Relaxed crystal structures

CsTiF4 (Pmna), relaxed in r2SCAN+U:
{"group": "Pmna", "cell": {"a": 5.639, "b": 6.51, "c": 5.758}, "sites": [["Ti", "2a", 0, 0, 0], ["Cs", "2c", 0.5, 0.5, 0], ["F", "4g", 0.25, 0.0385, 0.25], ["F", "4h", 0, 0.2884, 0.955]]}

CsCuTiF7 (Cmcm), relaxed in r2SCAN+U:
{"group": "Cmcm", "cell": {"a": 3.892, "b": 22.892, "c": 7.148}, "sites": [["Cu", "4a", 0, 0, 0], ["Ti", "4c", 0, 0.1571, 0.25], ["Cs", "4c", 0, 0.3657, 0.25], ["F", "4b", 0, 0.5, 0], ["F", "4c", 0, 0.971, 0.25], ["F", "4c", 0, 0.6554, 0.25], ["F", "8f", 0, 0.0984, 0.0677], ["F", "8f", 0, 0.2097, 0.0614]]}

CsAgTiF7 (Cmcm), relaxed in r2SCAN+U:
{"group": "Cmcm", "cell": {"a": 4.032, "b": 23.288, "c": 7.359}, "sites": [["Ag", "4a", 0, 0, 0], ["Ti", "4c", 0, 0.1638, 0.25], ["Cs", "4c", 0, 0.3527, 0.25], ["F", "4b", 0, 0.5, 0], ["F", "4c", 0, 0.9558, 0.25], ["F", "4c", 0, 0.6624, 0.25], ["F", "8f", 0, 0.1077, 0.0706], ["F", "8f", 0, 0.2172, 0.0711]]}
